Relaxed structures: C2/m Ni3Sn4(20-1) on Pnma Pt2Ge3(100)

3 cells of Ni3Sn4(20-1) on 4 of Pt2Ge3(100), with [1-32] along [021]; the film is strained by +2.4% and −0.2% in the plane and −0.4% along its normal. The learned potential PET-MAD placed the film on the substrate, for up to three pairs of terminations. DFT then relaxed up to 6 Å on each side of the interface, with the rest of the substrate held and the rest of the film rigid, and the same atoms of each slab alone.

The interface (48 Ge, 27 Ni, 32 Pt and 36 Sn atoms), relaxed in r2SCAN+rVV10:
143
Lattice="6.8681 6.2045 0 -6.8681 6.2045 0 0 0 43.2" pbc="T T F"
Ge -4.287 6.699 7.448
Ge -0.853 6.699 7.448
Ge 2.581 6.699 7.448
Ge 6.015 6.699 7.448
Ge -2.571 3.519 8.107
Ge 0.863 3.519 8.107
Ge -2.571 9.724 8.107
Ge 0.863 9.724 8.107
Pt 0.864 1.177 9.202
Pt -2.57 7.381 9.202
Pt 0.864 7.381 9.202
Pt 4.298 7.381 9.202
Pt -4.287 4.952 9.329
Pt -0.853 4.952 9.329
Pt 2.581 4.952 9.329
Pt -0.853 11.157 9.329
Ge -0.855 2.698 10.391
Ge 2.579 2.698 10.391
Ge -0.855 8.902 10.391
Ge 2.579 8.902 10.391
Ge -6.004 5.645 11.09
Ge -2.57 5.645 11.09
Ge 0.864 5.645 11.09
Ge 4.298 5.645 11.09
Pt 0.858 1.806 12.077
Pt -2.576 8.011 12.077
Pt 0.858 8.011 12.077
Pt 4.292 8.011 12.077
Ge -2.576 4.087 13.06
Ge 0.859 4.088 13.06
Ge 4.293 4.088 13.06
Ge 0.858 10.292 13.06
Ge -0.859 0.985 13.664
Ge -4.293 7.19 13.664
Ge -0.859 7.19 13.664
Ge 2.576 7.19 13.664
Pt -4.293 4.912 14.664
Pt -0.859 4.912 14.664
Pt 2.576 4.912 14.664
Pt -0.859 11.116 14.664
Ge -0.859 2.555 15.619
Ge 2.576 2.555 15.619
Ge -0.859 8.759 15.619
Ge 2.576 8.759 15.619
Ge -6.01 5.823 16.298
Ge -2.576 5.823 16.298
Ge 0.858 5.824 16.298
Ge 4.293 5.824 16.298
Pt 0.858 1.886 17.345
Pt -2.576 8.091 17.345
Pt 0.858 8.091 17.345
Pt 4.293 8.091 17.345
Pt -0.838 4.311 17.53
Pt -0.819 10.518 17.527
Pt -4.355 4.335 17.577
Pt 2.533 4.332 17.583
Ge -0.815 6.574 18.56
Ge 6.029 6.577 18.556
Ge -4.369 6.633 18.735
Ge 2.597 6.621 18.696
Ge -2.566 3.618 19.196
Ge -2.556 9.87 19.228
Ge 0.817 3.549 19.288
Ge 0.827 9.787 19.309
Pt -2.462 7.522 20.194
Pt 0.814 7.424 20.314
Pt 4.468 7.566 20.31
Pt 0.628 1.23 20.406
Ge -2.775 5.221 20.974
Ge 4.37 5.275 21.082
Ge 0.875 5.086 21.199
Ge 0.611 11.256 21.303
Ge 2.663 8.412 21.789
Ge -4.241 7.944 21.911
Ge -0.971 2.363 22.083
Ge -0.921 7.392 22.161
Pt 2.789 4.118 22.446
Pt -1.222 10.059 22.593
Pt -4.296 4.568 22.693
Pt -1.159 4.754 22.706
Sn -6.089 6.761 23.945
Ni -3.565 6.785 24.064
Sn 0.85 8.932 24.07
Sn 0.986 4.8 24.217
Ni 3.424 8.843 24.213
Ni -0.681 2.65 24.46
Ni -0.693 6.84 24.478
Ni 3.653 4.803 24.632
Ni -0.686 11.014 24.8
Ni 2.013 2.65 25.089
Sn -2.238 8.782 25.115
Ni -4.911 4.771 25.242
Sn -2.273 4.752 25.222
Ni 2.018 6.867 25.207
Sn 4.703 6.931 25.265
Sn -4.336 6.856 26.723
Sn 2.553 4.747 26.825
Sn 2.539 8.91 26.762
Sn 0.191 2.687 26.938
Sn 0.176 6.861 26.97
Sn 0.221 11.005 27.081
Sn -1.955 4.779 28.27
Sn 4.905 6.873 28.277
Sn -1.958 8.921 28.271
Ni 0.711 4.778 28.647
Ni 0.745 0.672 28.679
Ni 0.724 8.908 28.677
Ni 3.463 4.793 29.065
Ni -3.405 6.862 29.065
Ni 3.463 8.93 29.065
Ni -0.688 2.712 29.474
Ni -0.688 6.848 29.474
Ni -0.688 10.985 29.474
Sn 2.017 2.73 29.802
Sn -4.851 4.798 29.802
Sn 2.017 6.866 29.802
Sn -0.159 0.651 31.098
Sn -0.159 4.787 31.098
Sn -0.159 8.923 31.098
Sn -2.469 2.723 31.381
Sn 4.399 4.791 31.381
Sn -2.469 6.859 31.381
Sn 2.215 2.723 32.842
Sn -4.653 4.791 32.842
Sn 2.215 6.859 32.842
Ni -1.948 4.791 32.964
Ni 4.92 6.859 32.964
Ni -1.948 8.927 32.964
Ni 0.717 0.656 33.456
Ni 0.717 4.792 33.456
Ni 0.717 8.928 33.456
Ni 3.481 4.792 33.798
Ni -3.387 6.86 33.798
Ni 3.481 8.928 33.798
Sn -0.739 2.724 34.191
Sn -0.739 6.86 34.191
Sn -0.739 10.996 34.191
Sn -2.827 4.793 35.547
Sn 4.042 6.861 35.547
Sn -2.827 8.93 35.547
Sn 1.702 4.788 35.782
Sn -5.166 6.856 35.782
Sn 1.702 8.925 35.782

The strained slab of C2/m Ni3Sn4(20-1) alone (27 Ni and 36 Sn atoms), relaxed in r2SCAN+rVV10:
63
Lattice="6.8681 6.2045 0 -6.8681 6.2045 0 0 0 25.6" pbc="T T F"
Sn 0.885 4.755 6.891
Sn -5.984 6.823 6.891
Sn 0.885 8.891 6.891
Ni 3.426 4.756 7.391
Ni -3.442 6.823 7.391
Ni 3.426 8.891 7.391
Ni -0.631 2.687 7.574
Ni -0.632 6.823 7.574
Ni -0.631 10.959 7.574
Sn -2.153 4.755 7.828
Sn 4.715 6.823 7.832
Sn -2.153 8.892 7.828
Ni 1.947 2.687 8.051
Ni -4.922 4.755 8.051
Ni 1.946 6.823 8.052
Sn 2.53 4.755 9.682
Sn -4.338 6.823 9.682
Sn 2.53 8.891 9.682
Sn 0.202 2.687 9.92
Sn 0.202 6.823 9.92
Sn 0.202 10.959 9.92
Sn -1.969 4.753 11.073
Sn 4.899 6.821 11.073
Sn -1.969 8.89 11.073
Ni 0.738 4.754 11.596
Ni -6.131 6.822 11.596
Ni 0.737 8.89 11.596
Ni 3.46 4.758 11.964
Ni -3.408 6.826 11.964
Ni 3.46 8.894 11.964
Ni -0.692 2.676 12.374
Ni -0.692 6.812 12.374
Ni -0.692 10.949 12.374
Sn 2.014 2.694 12.701
Sn -4.855 4.762 12.701
Sn 2.014 6.83 12.701
Sn -0.162 0.615 13.998
Sn -0.162 4.751 13.998
Sn -0.162 8.888 13.998
Sn -2.473 2.687 14.281
Sn 4.396 4.755 14.281
Sn -2.473 6.824 14.281
Sn 2.211 2.687 15.741
Sn -4.657 4.755 15.741
Sn 2.211 6.824 15.741
Ni -1.951 4.755 15.863
Ni 4.917 6.824 15.863
Ni -1.951 8.892 15.863
Ni 0.714 4.756 16.356
Ni -6.155 6.824 16.356
Ni 0.714 8.893 16.356
Ni 3.477 4.756 16.698
Ni -3.391 6.824 16.698
Ni 3.477 8.892 16.698
Sn -0.742 2.688 17.091
Sn -0.742 6.824 17.091
Sn -0.742 10.961 17.091
Sn -2.83 4.758 18.446
Sn 4.038 6.826 18.446
Sn -2.83 8.894 18.446
Sn 1.698 4.752 18.682
Sn -5.17 6.82 18.682
Sn 1.698 8.889 18.682

The interface (48 Ge, 27 Ni, 32 Pt and 36 Sn atoms), relaxed in r2SCAN+rVV10:
143
Lattice="6.8681 6.2045 0 -6.8681 6.2045 0 0 0 43.2" pbc="T T F"
Pt 0.86 1.906 7.471
Pt -2.574 8.11 7.471
Pt 0.86 8.11 7.471
Pt 4.294 8.11 7.471
Ge -2.575 4.194 8.125
Ge 0.86 4.194 8.125
Ge 4.294 4.194 8.125
Ge 0.859 10.399 8.125
Ge -0.857 0.984 8.827
Ge -4.291 7.189 8.827
Ge -0.857 7.189 8.827
Ge 2.577 7.189 8.827
Pt -4.292 4.909 9.796
Pt -0.858 4.91 9.796
Pt 2.576 4.91 9.796
Pt -0.858 11.114 9.796
Ge -0.858 2.553 10.772
Ge 2.576 2.553 10.772
Ge -0.858 8.757 10.772
Ge 2.576 8.757 10.772
Ge -6.007 5.805 11.464
Ge -2.573 5.805 11.464
Ge 0.861 5.805 11.464
Ge 4.295 5.805 11.464
Pt 0.858 1.886 12.491
Pt -2.576 8.091 12.491
Pt 0.858 8.091 12.491
Pt 4.293 8.091 12.491
Pt -4.293 4.318 12.711
Pt -0.859 4.318 12.711
Pt 2.576 4.319 12.711
Pt -0.859 10.523 12.711
Ge -4.293 6.586 13.758
Ge -0.859 6.586 13.758
Ge 2.576 6.586 13.758
Ge 6.01 6.586 13.758
Ge -2.576 3.65 14.437
Ge 0.858 3.65 14.437
Ge -2.576 9.854 14.437
Ge 0.858 9.854 14.437
Pt 0.858 1.293 15.392
Pt -2.576 7.497 15.392
Pt 0.858 7.497 15.392
Pt 4.293 7.497 15.392
Ge -2.576 5.219 16.392
Ge 0.858 5.219 16.392
Ge 4.293 5.219 16.392
Ge 0.858 11.424 16.392
Ge -0.859 2.117 16.996
Ge -4.293 8.322 16.996
Ge -0.859 8.322 16.996
Ge 2.576 8.322 16.996
Pt -4.269 4.37 17.985
Pt -0.894 4.399 17.99
Pt 2.609 4.409 18.01
Pt -0.889 10.608 18.015
Ge -4.245 6.705 18.893
Ge -0.881 6.721 18.887
Ge 5.924 6.762 18.932
Ge 2.517 6.782 18.995
Ge 0.875 9.662 19.59
Ge -2.579 3.465 19.675
Ge 0.809 3.575 19.653
Ge -2.436 9.685 19.744
Pt 0.853 1.276 20.45
Pt -2.558 7.32 20.589
Pt 0.704 7.404 20.691
Pt 4.271 7.448 20.739
Pt 2.665 4.996 20.826
Pt -4.239 4.924 20.872
Pt -0.974 4.889 20.995
Pt -0.594 11.249 20.964
Ge 2.587 2.585 21.616
Ge 2.395 8.842 21.946
Ge 0.872 5.554 22.489
Ge -0.136 9.319 22.475
Ge -1.545 2.938 22.618
Ge 4.458 5.425 22.602
Ge 0.351 0.483 22.657
Ge -1.765 7.242 22.89
Sn -3.952 5.161 23.605
Ni -1.13 5.103 23.847
Sn 2.861 2.991 24.157
Sn 2.864 7.282 24.214
Ni 5.572 7.297 24.218
Ni -1.332 9.114 24.434
Ni 1.368 9.338 24.451
Ni 1.414 5.173 24.688
Ni -5.493 7.04 24.677
Ni 4.146 5.126 24.942
Ni -2.675 3.2 24.96
Ni -2.766 7.037 25.058
Sn -0.007 3.092 25.354
Sn -0.106 11.266 25.375
Sn -0.057 7.138 25.453
Sn -2.25 5.087 26.709
Sn 4.679 7.238 26.719
Sn -2.243 9.213 26.775
Sn 2.328 9.292 26.901
Sn 2.383 5.142 27.009
Sn -4.529 7.129 27.005
Sn 0.151 3.061 28.289
Sn 0.155 7.194 28.343
Sn 0.147 11.325 28.317
Ni 2.838 3.046 28.631
Ni 2.846 7.219 28.622
Ni -4.031 5.099 28.675
Ni -1.295 5.117 29.049
Ni 5.573 7.186 29.049
Ni -1.295 9.254 29.049
Ni 1.421 5.131 29.459
Ni -5.447 7.199 29.459
Ni 1.421 9.267 29.459
Sn -2.741 3.044 29.786
Sn 4.127 5.113 29.786
Sn -2.741 7.181 29.786
Sn 1.951 3.056 31.082
Sn -4.917 5.124 31.082
Sn 1.951 7.192 31.082
Sn -0.359 0.983 31.365
Sn -0.359 5.12 31.365
Sn -0.359 9.256 31.365
Sn -2.543 3.051 32.826
Sn 4.325 5.12 32.826
Sn -2.544 7.188 32.826
Ni 0.162 3.052 32.948
Ni 0.162 7.188 32.948
Ni 0.162 11.324 32.948
Ni 2.827 3.051 33.441
Ni -4.041 5.119 33.441
Ni 2.827 7.187 33.441
Ni -1.278 5.119 33.782
Ni 5.59 7.187 33.782
Ni -1.278 9.255 33.782
Sn 1.371 5.119 34.175
Sn -5.497 7.187 34.175
Sn 1.371 9.255 34.175
Sn -0.717 3.049 35.531
Sn -0.717 7.186 35.531
Sn -0.717 11.322 35.531
Sn -3.056 5.123 35.766
Sn 3.812 7.191 35.766
Sn -3.056 9.259 35.766

The interface (48 Ge, 27 Ni, 32 Pt and 36 Sn atoms), relaxed in r2SCAN+rVV10:
143
Lattice="6.8681 6.2045 0 -6.8681 6.2045 0 0 0 43.2" pbc="T T F"
Ge -4.287 6.699 7.369
Ge -0.853 6.699 7.369
Ge 2.581 6.699 7.369
Ge 6.015 6.699 7.369
Ge -2.571 3.519 8.028
Ge 0.863 3.519 8.028
Ge -2.571 9.724 8.028
Ge 0.863 9.724 8.028
Pt 0.864 1.177 9.123
Pt -2.57 7.381 9.123
Pt 0.864 7.381 9.123
Pt 4.298 7.381 9.123
Pt -4.287 4.952 9.25
Pt -0.853 4.952 9.25
Pt 2.581 4.952 9.25
Pt -0.853 11.157 9.25
Ge -0.855 2.698 10.312
Ge 2.579 2.698 10.312
Ge -0.855 8.902 10.312
Ge 2.579 8.902 10.312
Ge -6.004 5.645 11.01
Ge -2.57 5.645 11.01
Ge 0.864 5.645 11.01
Ge 4.298 5.645 11.01
Pt 0.858 1.806 11.997
Pt -2.576 8.011 11.997
Pt 0.858 8.011 11.997
Pt 4.292 8.011 11.997
Ge -2.576 4.087 12.98
Ge 0.859 4.088 12.98
Ge 4.293 4.088 12.98
Ge 0.858 10.292 12.98
Ge -0.859 0.985 13.584
Ge -4.293 7.19 13.584
Ge -0.859 7.19 13.584
Ge 2.576 7.19 13.584
Pt -4.293 4.912 14.585
Pt -0.859 4.912 14.585
Pt 2.576 4.912 14.585
Pt -0.859 11.116 14.585
Ge -0.859 2.555 15.539
Ge 2.576 2.555 15.539
Ge -0.859 8.759 15.539
Ge 2.576 8.759 15.539
Ge -6.01 5.823 16.218
Ge -2.576 5.823 16.218
Ge 0.858 5.824 16.218
Ge 4.293 5.824 16.218
Pt 0.858 1.886 17.265
Pt -2.576 8.091 17.265
Pt 0.858 8.091 17.265
Pt 4.293 8.091 17.265
Pt -0.832 4.307 17.437
Pt -0.821 10.501 17.445
Pt -4.335 4.323 17.528
Pt 2.537 4.336 17.519
Ge -0.855 6.571 18.436
Ge 6.044 6.558 18.419
Ge -4.318 6.612 18.627
Ge 2.577 6.634 18.641
Ge -2.539 3.639 19.16
Ge 0.798 3.654 19.231
Ge -2.551 9.868 19.153
Ge 0.809 9.859 19.271
Pt 4.539 7.508 20.145
Pt 0.686 1.273 20.214
Pt -2.448 7.516 20.157
Pt 0.672 7.455 20.22
Ge -2.526 5.228 21.047
Ge 4.42 5.243 21.052
Ge 0.658 5.182 21.267
Ge 0.735 11.381 21.335
Ge -4.3 8.518 21.434
Ge 2.625 8.256 21.514
Ge -0.906 8.372 21.872
Ge -0.829 2.163 21.991
Pt -4.194 4.262 22.511
Pt 2.66 4.548 22.552
Pt -1.129 4.405 22.915
Pt -1.095 10.55 22.892
Sn 3.316 7.018 23.935
Sn -3.109 5.883 24.24
Sn -3.183 8.986 24.221
Sn 0.867 1.105 24.304
Sn 1.043 9.501 24.416
Sn 0.906 5.243 24.474
Sn -1.169 3.291 25.566
Sn 5.774 5.244 25.571
Ni 1.559 7.382 25.925
Sn -1.051 7.368 26.005
Ni 1.645 3.201 26.056
Ni -5.158 5.333 26.082
Ni 4.299 7.339 26.297
Ni -2.54 5.319 26.617
Ni -2.537 9.435 26.589
Ni 0.065 1.17 26.796
Ni 0.186 9.486 26.931
Ni 0.189 5.264 26.978
Sn 2.87 5.298 27.125
Sn 2.892 9.419 27.109
Sn -4.067 7.385 27.231
Sn 0.678 3.204 28.506
Sn 0.764 7.372 28.533
Sn 0.689 11.536 28.498
Sn 5.232 7.368 28.766
Sn -1.548 5.299 28.888
Sn -1.547 9.45 28.874
Sn 3.079 5.292 30.13
Sn -3.789 7.361 30.13
Sn 3.079 9.429 30.13
Ni -1.08 3.242 30.453
Ni 5.789 5.31 30.453
Ni -1.08 7.378 30.453
Ni 1.633 3.222 30.865
Ni -5.235 5.291 30.865
Ni 1.633 7.359 30.865
Ni -2.518 5.277 31.275
Ni 4.35 7.345 31.275
Ni -2.518 9.414 31.275
Sn 0.188 1.161 31.688
Sn 0.188 5.297 31.688
Sn 0.188 9.433 31.688
Sn -1.959 3.217 32.918
Sn 4.909 5.285 32.918
Sn -1.959 7.353 32.918
Sn 2.568 3.225 33.134
Sn -4.301 5.293 33.134
Sn 2.568 7.361 33.134
Ni 3.114 5.293 34.781
Ni -3.754 7.361 34.781
Ni 3.114 9.43 34.781
Sn 0.36 1.155 34.877
Sn 0.36 5.292 34.877
Sn 0.36 9.428 34.877
Ni -1.143 3.223 35.284
Ni 5.725 5.291 35.284
Ni -1.143 7.359 35.284
Ni 1.629 3.221 35.386
Ni -5.239 5.29 35.386
Ni 1.629 7.358 35.386
Sn -2.683 5.294 35.92
Sn 4.185 7.362 35.92
Sn -2.683 9.43 35.92

The strained slab of C2/m Ni3Sn4(20-1) alone (27 Ni and 36 Sn atoms), relaxed in r2SCAN+rVV10:
63
Lattice="6.8681 6.2045 0 -6.8681 6.2045 0 0 0 25.6" pbc="T T F"
Sn 3.477 3.231 6.875
Sn -3.392 5.304 6.875
Sn 3.477 7.375 6.875
Sn 1.046 1.167 7.078
Sn 1.05 5.303 7.079
Sn 1.046 9.44 7.078
Sn -1.05 3.234 8.473
Sn 5.818 5.303 8.473
Sn -1.05 7.371 8.473
Ni 1.608 3.235 8.815
Ni -5.261 5.303 8.815
Ni 1.608 7.371 8.815
Ni -2.471 5.302 9.245
Ni 4.397 7.37 9.246
Ni -2.471 9.439 9.246
Ni 0.188 1.166 9.711
Ni 0.188 5.303 9.711
Ni 0.188 9.439 9.711
Sn 2.884 5.303 9.779
Sn -3.984 7.371 9.777
Sn 2.884 9.44 9.778
Sn 0.725 3.235 11.295
Sn 0.725 7.371 11.295
Sn 0.725 11.508 11.295
Sn -1.583 5.307 11.601
Sn 5.286 7.375 11.601
Sn -1.582 9.443 11.601
Sn 3.082 5.296 12.892
Sn -3.786 7.364 12.892
Sn 3.082 9.432 12.892
Ni -1.076 3.245 13.215
Ni 5.792 5.313 13.215
Ni -1.076 7.381 13.215
Ni 1.637 3.226 13.628
Ni -5.232 5.294 13.628
Ni 1.636 7.362 13.628
Ni -2.515 5.281 14.037
Ni 4.353 7.349 14.037
Ni -2.515 9.417 14.037
Sn 0.191 1.164 14.451
Sn 0.191 5.3 14.451
Sn 0.191 9.437 14.451
Sn -1.956 3.22 15.68
Sn 4.912 5.289 15.68
Sn -1.956 7.357 15.68
Sn 2.571 3.228 15.896
Sn -4.297 5.296 15.896
Sn 2.571 7.364 15.896
Ni 3.117 5.297 17.543
Ni -3.751 7.365 17.543
Ni 3.117 9.433 17.543
Sn 0.363 1.159 17.64
Sn 0.363 5.295 17.64
Sn 0.363 9.431 17.64
Ni -1.14 3.226 18.047
Ni 5.728 5.295 18.047
Ni -1.14 7.363 18.047
Ni 1.633 3.225 18.149
Ni -5.236 5.293 18.149
Ni 1.633 7.361 18.149
Sn -2.68 5.297 18.683
Sn 4.188 7.365 18.683
Sn -2.68 9.433 18.683
